Relaxed surfaces of TlNbHf2 (Cmcm)

Miller indices refer to the conventional cell with roughly a = 6.5 Å, b = 10.3 Å, c = 5.0 Å. A slab's termination, or an adsorbate's site, needn't be the most stable one. Unless it was free, the lattice is the bulk crystal's, which may come from another functional.

A (110) slab (12 Hf, 6 Nb and 6 Tl atoms), relaxed in r2SCAN:
24
Lattice="4.9821 0 0 0 6.0441 0 0 0 29.9514" pbc="T T F"
Tl 1.246 4.911 7.48
Hf 1.246 1.827 7.569
Hf 3.737 3.634 8.595
Nb 3.737 0.848 8.775
Hf 1.246 0.087 10.187
Nb 1.246 2.959 10.172
Tl 3.737 4.764 11.343
Hf 3.737 1.836 11.423
Hf 1.246 4.255 13.02
Tl 1.246 1.303 13.06
Nb 3.737 3.137 14.248
Hf 3.737 6.022 14.186
Nb 1.246 5.347 15.704
Hf 1.246 2.462 15.765
Tl 3.737 1.137 16.891
Hf 3.737 4.229 16.931
Hf 1.246 0.604 18.529
Tl 1.246 3.72 18.608
Hf 3.737 2.353 19.765
Nb 3.737 5.525 19.78
Nb 1.246 1.592 21.177
Hf 1.246 4.85 21.356
Hf 3.737 0.613 22.383
Tl 3.737 3.573 22.472

A (111) slab (12 Hf, 6 Nb and 6 Tl atoms), relaxed in r2SCAN:
24
Lattice="6.0441 0 0 2.44 7.4431 0 0 0 25.3066" pbc="T T F"
Hf 5.117 5.942 7.633
Nb 7.707 5.972 7.905
Tl 1.224 0.941 8.431
Hf 4.27 1.055 8.628
Tl 3.728 3.944 9.231
Hf 6.715 3.776 9.34
Hf 2.458 6.431 10.449
Nb 5.613 6.434 10.387
Hf 2.462 1.808 11.153
Nb 5.347 1.794 11.211
Hf 4.218 4.297 12.276
Tl 7.158 4.323 12.285
Tl 3.766 7.228 13.021
Hf 6.706 7.254 13.031
Nb 3.137 2.315 14.096
Hf 6.023 2.3 14.154
Hf 2.422 5.12 14.857
Nb 5.311 5.118 14.919
Hf 1.77 0.332 15.967
Tl 4.757 0.165 16.076
Hf 4.214 3.053 16.678
Tl 1.216 3.167 16.876
Nb 3.217 5.58 17.401
Hf 5.807 5.609 17.674

A (010) slab (12 Hf, 6 Nb and 6 Tl atoms), relaxed in r2SCAN:
24
Lattice="4.9821 0 0 0 6.6005 0 0 0 28.2225" pbc="T T F"
Tl 3.737 0 7.364
Nb 3.737 3.3 7.868
Hf 1.246 1.725 7.971
Hf 1.246 4.875 7.971
Hf 3.737 1.659 10.136
Hf 3.737 4.941 10.136
Nb 1.246 3.3 10.407
Tl 1.246 0 10.567
Tl 3.737 3.3 12.576
Nb 3.737 0 12.794
Hf 1.246 1.625 13.04
Hf 1.246 4.975 13.04
Hf 3.737 1.625 15.182
Hf 3.737 4.975 15.182
Nb 1.246 0 15.429
Tl 1.246 3.3 15.646
Tl 3.737 0 17.655
Nb 3.737 3.3 17.815
Hf 1.246 1.659 18.086
Hf 1.246 4.941 18.086
Hf 3.737 1.725 20.252
Hf 3.737 4.875 20.252
Nb 1.246 3.3 20.354
Tl 1.246 0 20.859

A (001) slab (12 Hf, 6 Nb and 6 Tl atoms), relaxed in r2SCAN:
24
Lattice="6.0441 0 0 -2.44 5.5297 0 0 0 27.4553" pbc="T T F"
Tl 4.905 0.743 7.295
Hf 1.913 0.759 7.568
Nb 0.771 3.437 7.624
Hf 3.682 3.473 7.568
Hf 0.057 1.952 9.943
Hf 1.841 4.69 9.943
Nb 2.951 2.016 10.005
Tl -1.108 4.662 10.045
Hf 1.823 0.82 12.499
Tl 4.774 0.828 12.455
Nb 0.691 3.489 12.492
Hf 3.59 3.531 12.499
Hf 0.014 1.999 14.957
Nb 2.913 2.04 14.963
Tl -1.17 4.702 15
Hf 1.781 4.709 14.957
Tl 4.712 0.868 17.41
Hf 1.763 0.84 17.513
Nb 0.653 3.514 17.45
Hf 3.547 3.578 17.513
Nb 2.833 2.093 19.831
Hf -0.078 2.056 19.887
Hf 1.691 4.771 19.887
Tl -1.301 4.787 20.16

A (331) slab (24 Hf, 12 Nb and 12 Tl atoms), relaxed in r2SCAN:
48
Lattice="6.0441 0 0 2.44 15.9365 0 0 0 24.7008" pbc="T T F"
Tl 3.588 13.911 7.472
Hf 6.658 13.914 7.585
Hf 4.849 11.172 7.91
Nb 7.664 11.314 8.064
Tl 3.76 5.836 8.368
Hf 2.349 8.492 8.464
Nb 5.505 8.434 8.566
Hf 6.682 5.792 8.718
Tl 1.165 2.743 8.943
Hf 4.23 2.808 9.097
Hf 2.46 0.026 9.264
Nb 7.698 15.896 9.442
Hf 2.358 13.073 10.092
Nb 5.519 13.051 10.068
Hf 6.643 10.331 10.494
Tl 3.692 10.351 10.472
Hf 2.465 4.72 10.987
Nb 5.348 4.723 11.097
Hf 4.221 7.454 11.054
Tl 1.145 7.453 11.162
Nb 3.151 1.873 11.527
Hf 6.031 1.854 11.555
Tl 3.759 15.063 11.862
Hf 6.69 15.009 11.955
Hf 4.234 12.192 12.746
Tl 7.165 12.137 12.839
Hf 2.453 9.41 13.146
Nb 5.333 9.391 13.174
Tl 1.295 3.811 13.539
Hf 4.263 3.81 13.647
Nb 3.136 6.541 13.604
Hf 6.019 6.544 13.714
Hf 1.841 0.933 14.206
Tl 4.792 0.913 14.229
Hf 2.522 14.127 14.609
Nb 5.405 14.15 14.633
Nb 3.226 11.304 15.259
Hf 6.024 11.238 15.437
Hf 4.254 8.456 15.604
Tl 7.319 8.521 15.758
Hf 1.802 5.472 15.983
Nb 2.979 2.83 16.135
Hf 6.135 2.772 16.237
Tl 4.724 5.428 16.333
Nb 3.26 15.887 16.636
Hf 3.635 0.092 16.791
Hf 4.266 13.287 17.116
Tl 7.336 13.289 17.229

A (221) slab (20 Hf, 10 Nb and 10 Tl atoms), relaxed in r2SCAN:
40
Lattice="6.0441 0 0 2.44 11.3958 0 0 0 24.9392" pbc="T T F"
Tl 3.734 10.813 7.322
Hf 2.494 4.879 7.614
Tl 7.21 7.625 7.579
Hf 6.671 10.707 7.632
Hf 5.971 2.087 7.773
Nb 5.3 4.97 7.763
Hf 4.23 7.715 7.763
Nb 3.103 2.009 7.867
Hf 2.425 9.335 9.835
Nb 5.331 9.326 9.9
Hf 4.256 3.648 10.026
Tl 1.311 3.68 9.998
Hf 1.772 0.686 10.135
Nb 3.12 6.393 10.069
Hf 6.011 6.392 10.098
Tl 4.747 0.675 10.23
Hf 4.23 8.012 12.294
Tl 7.332 8.025 12.273
Hf 6.088 2.315 12.402
Nb 2.923 2.284 12.484
Nb 3.121 10.785 12.455
Hf 6 10.754 12.538
Hf 1.814 5.056 12.645
Tl 4.756 5.044 12.666
Tl 4.902 0.998 14.71
Hf 1.832 0.987 14.804
Hf 6.077 6.677 14.842
Nb 2.925 6.676 14.87
Tl 4.733 9.389 14.941
Hf 7.832 9.421 14.914
Nb 6.757 3.742 15.039
Hf 3.619 3.734 15.104
Nb 2.941 11.06 17.072
Hf 1.814 5.354 17.176
Nb 6.788 8.099 17.176
Hf 6.118 10.982 17.166
Hf 5.417 2.362 17.307
Hf 3.55 8.19 17.325
Tl 4.878 5.443 17.36
Tl 2.31 2.255 17.617

A (150) slab (24 Hf, 12 Nb and 12 Tl atoms), relaxed in r2SCAN:
48
Lattice="4.9821 0 0 0 17.2607 0 0 0 27.6683" pbc="T T F"
Hf 1.246 4.061 7.701
Nb 3.737 2.659 8.18
Tl 3.737 16.676 8.431
Hf 1.246 1.145 8.647
Tl 1.246 6.669 9.306
Hf 1.246 15.271 9.54
Hf 3.737 5.025 9.585
Nb 3.737 13.772 9.875
Tl 3.737 10.571 10.14
Nb 1.246 3.447 10.41
Hf 1.246 12.299 10.353
Hf 3.737 1.82 10.752
Hf 1.246 9.018 11.132
Nb 3.737 7.433 11.468
Tl 1.246 0.367 11.612
Hf 3.737 15.973 11.572
Hf 1.246 5.961 12.204
Nb 1.246 14.475 12.286
Tl 3.737 4.191 12.431
Hf 3.737 12.867 12.517
Hf 3.737 9.63 13.173
Tl 1.246 11.362 13.268
Hf 1.246 2.712 13.365
Nb 3.737 1.095 13.71
Nb 1.246 8.186 13.958
Hf 3.737 6.569 14.303
Tl 3.737 15.179 14.4
Hf 1.246 16.912 14.495
Tl 1.246 5.09 15.237
Hf 1.246 13.675 15.151
Nb 3.737 12.066 15.382
Hf 3.737 3.32 15.464
Tl 3.737 8.914 16.056
Hf 1.246 10.568 16.097
Nb 1.246 1.847 16.201
Hf 3.737 0.263 16.537
Hf 1.246 7.461 16.916
Nb 3.737 5.834 17.259
Hf 3.737 14.243 17.316
Tl 1.246 15.971 17.528
Nb 1.246 12.77 17.793
Hf 1.246 4.256 18.084
Hf 3.737 11.271 18.129
Tl 3.737 2.611 18.362
Hf 3.737 8.136 19.021
Tl 1.246 9.866 19.237
Nb 1.246 6.622 19.488
Hf 3.737 5.22 19.967

A (331) slab (24 Hf, 12 Nb and 12 Tl atoms), relaxed in r2SCAN:
48
Lattice="6.0441 0 0 2.44 15.9365 0 0 0 26.4295" pbc="T T F"
Tl 3.449 14.605 7.446
Hf 6.502 14.467 7.604
Hf 4.354 11.817 7.981
Nb 7.037 11.816 8.16
Tl 1.161 2.971 9.244
Hf 4.286 2.923 9.349
Hf 2.452 0.336 9.431
Nb 5.251 0.238 9.648
Tl 2.875 9.871 9.697
Hf 2.407 13.071 10.026
Nb 5.528 13.312 10.005
Hf 5.892 10.348 10.363
Tl 7.164 7.422 10.847
Hf 4.238 7.448 10.933
Hf 2.502 4.767 11.188
Nb 5.307 4.673 11.351
Nb 3.149 1.937 11.837
Hf 6.049 1.935 11.831
Tl 3.765 15.06 11.932
Hf 6.741 15.09 12.09
Hf 4.176 12.021 12.543
Tl 7.125 12.083 12.615
Hf 2.411 9.363 12.853
Nb 5.309 9.287 12.971
Nb 3.175 6.649 13.458
Hf 6.073 6.574 13.576
Tl 1.359 3.853 13.815
Hf 4.308 3.916 13.886
Hf 1.743 0.847 14.34
Tl 4.719 0.877 14.497
Hf 2.436 14.002 14.598
Nb 5.335 14 14.592
Nb 3.177 11.264 15.079
Hf 5.982 11.169 15.242
Hf 4.246 8.488 15.497
Tl 1.32 8.514 15.582
Hf 2.592 5.589 16.066
Nb 2.956 2.624 16.424
Hf 6.077 2.866 16.403
Tl 5.609 6.065 16.733
Nb 3.233 15.698 16.782
Hf 6.032 15.6 16.999
Hf 4.198 13.014 17.08
Tl 7.323 12.966 17.185
Nb 1.447 4.12 18.27
Hf 4.13 4.12 18.449
Hf 1.982 1.469 18.825
Tl 5.036 1.332 18.983

A (120) slab (24 Hf, 12 Nb and 12 Tl atoms), relaxed in r2SCAN:
48
Lattice="4.9821 0 0 0 16.638 0 0 0 28.7139" pbc="T T F"
Hf 1.246 3.208 7.788
Tl 1.246 6.18 8.536
Nb 3.737 2.038 8.689
Hf 3.737 4.719 9.291
Hf 1.246 0.766 9.615
Hf 1.246 8.924 9.565
Tl 3.737 15.704 9.901
Nb 3.737 7.59 10.402
Tl 1.246 11.849 10.377
Nb 1.246 3.489 10.565
Hf 3.737 10.295 11.1
Hf 3.737 2.043 11.402
Hf 1.246 14.661 11.375
Hf 1.246 6.43 11.514
Nb 3.737 13.278 12.182
Tl 3.737 4.822 12.261
Nb 1.246 9.13 12.376
Tl 1.246 0.932 12.672
Hf 3.737 15.904 13.085
Hf 3.737 7.7 13.279
Hf 1.246 12.118 13.328
Hf 1.246 3.735 13.603
Tl 3.737 10.499 14.057
Nb 1.246 14.799 14.308
Nb 3.737 2.302 14.406
Tl 1.246 6.602 14.657
Hf 3.737 13.366 15.111
Hf 3.737 4.984 15.386
Hf 1.246 9.401 15.435
Hf 1.246 1.198 15.628
Tl 3.737 16.17 16.042
Nb 3.737 7.971 16.338
Nb 1.246 3.824 16.532
Tl 1.246 12.28 16.452
Hf 3.737 10.671 17.2
Hf 3.737 2.44 17.339
Hf 1.246 15.059 17.312
Hf 1.246 6.807 17.613
Nb 3.737 13.612 18.149
Tl 3.737 5.253 18.337
Nb 1.246 9.512 18.312
Tl 1.246 1.398 18.812
Hf 3.737 8.177 19.149
Hf 3.737 16.336 19.098
Hf 1.246 12.383 19.423
Nb 1.246 15.064 20.025
Tl 3.737 10.922 20.178
Hf 3.737 13.894 20.926

A (061) slab (28 Hf, 14 Nb and 14 Tl atoms), relaxed in r2SCAN:
56
Lattice="6.6005 0 0 -3.3003 15.7808 0 0 0 25.8033" pbc="T T F"
Hf -1.612 12.61 7.697
Hf 1.612 12.61 7.697
Tl 3.3 15.133 7.685
Tl 3.3 7.078 8.148
Nb 0 14.87 8.243
Nb 0 7.087 8.432
Hf -1.58 9.494 8.634
Hf 1.58 9.494 8.634
Tl 0 4.024 9.105
Hf 1.709 1.468 9.151
Hf 4.891 1.468 9.151
Nb 3.3 3.992 9.577
Nb 0 11.79 9.865
Tl 3.3 11.651 10.001
Hf -1.675 14.2 10.423
Hf 1.675 14.2 10.423
Hf 1.673 6.232 10.561
Hf 4.927 6.232 10.561
Tl 0 8.763 11.024
Nb 3.3 8.691 11.239
Nb 3.3 0.725 11.416
Tl 0 0.667 11.615
Hf 1.66 3.201 11.829
Hf 4.94 3.201 11.829
Hf -1.668 10.95 12.331
Hf 1.668 10.95 12.331
Tl 0 13.471 12.768
Nb 3.3 5.483 12.862
Nb 3.3 13.392 12.941
Tl 0 5.404 13.035
Hf 1.668 7.924 13.473
Hf 4.933 7.924 13.473
Hf -1.66 15.673 13.975
Hf 1.66 15.673 13.975
Tl 3.3 2.427 14.188
Nb 0 2.369 14.387
Nb 3.3 10.183 14.564
Tl 0 10.112 14.779
Hf -1.673 12.643 15.243
Hf 1.673 12.643 15.243
Hf 1.675 4.674 15.381
Hf 4.925 4.674 15.381
Tl 3.3 7.224 15.803
Nb 0 7.085 15.938
Nb 3.3 14.882 16.226
Hf 1.591 1.626 16.652
Hf 5.01 1.626 16.652
Tl 0 14.85 16.699
Hf -1.58 9.381 17.169
Hf 1.58 9.381 17.169
Nb 0 11.788 17.371
Nb 0 4.005 17.56
Tl 3.3 11.797 17.655
Tl 3.3 3.742 18.118
Hf 1.612 6.265 18.107
Hf 4.988 6.265 18.107

A (130) slab (16 Hf, 8 Nb and 8 Tl atoms), relaxed in r2SCAN:
32
Lattice="4.9821 0 0 0 11.1205 0 0 0 27.392" pbc="T T F"
Hf 1.246 3.736 7.726
Nb 3.737 2.414 8.418
Tl 1.246 6.55 8.907
Hf 1.246 1.015 9.116
Tl 3.737 10.419 9.118
Hf 3.737 4.971 9.451
Hf 1.246 9.125 10.39
Nb 1.246 3.535 10.496
Nb 3.737 7.623 10.949
Hf 3.737 1.974 11.099
Hf 1.246 6.279 11.88
Tl 1.246 0.648 12.15
Hf 3.737 10.057 12.282
Tl 3.737 4.582 12.39
Nb 1.246 8.763 13.305
Hf 1.246 3.258 13.515
Hf 3.737 7.23 13.877
Nb 3.737 1.724 14.087
Tl 1.246 5.905 15.002
Hf 1.246 0.431 15.11
Tl 3.737 9.84 15.242
Hf 3.737 4.209 15.512
Hf 1.246 8.514 16.293
Nb 1.246 2.865 16.443
Nb 3.737 6.953 16.896
Hf 3.737 1.363 17.002
Hf 1.246 5.517 17.941
Tl 1.246 0.069 18.274
Hf 3.737 9.473 18.276
Tl 3.737 3.937 18.485
Nb 1.246 8.073 18.974
Hf 3.737 6.751 19.666
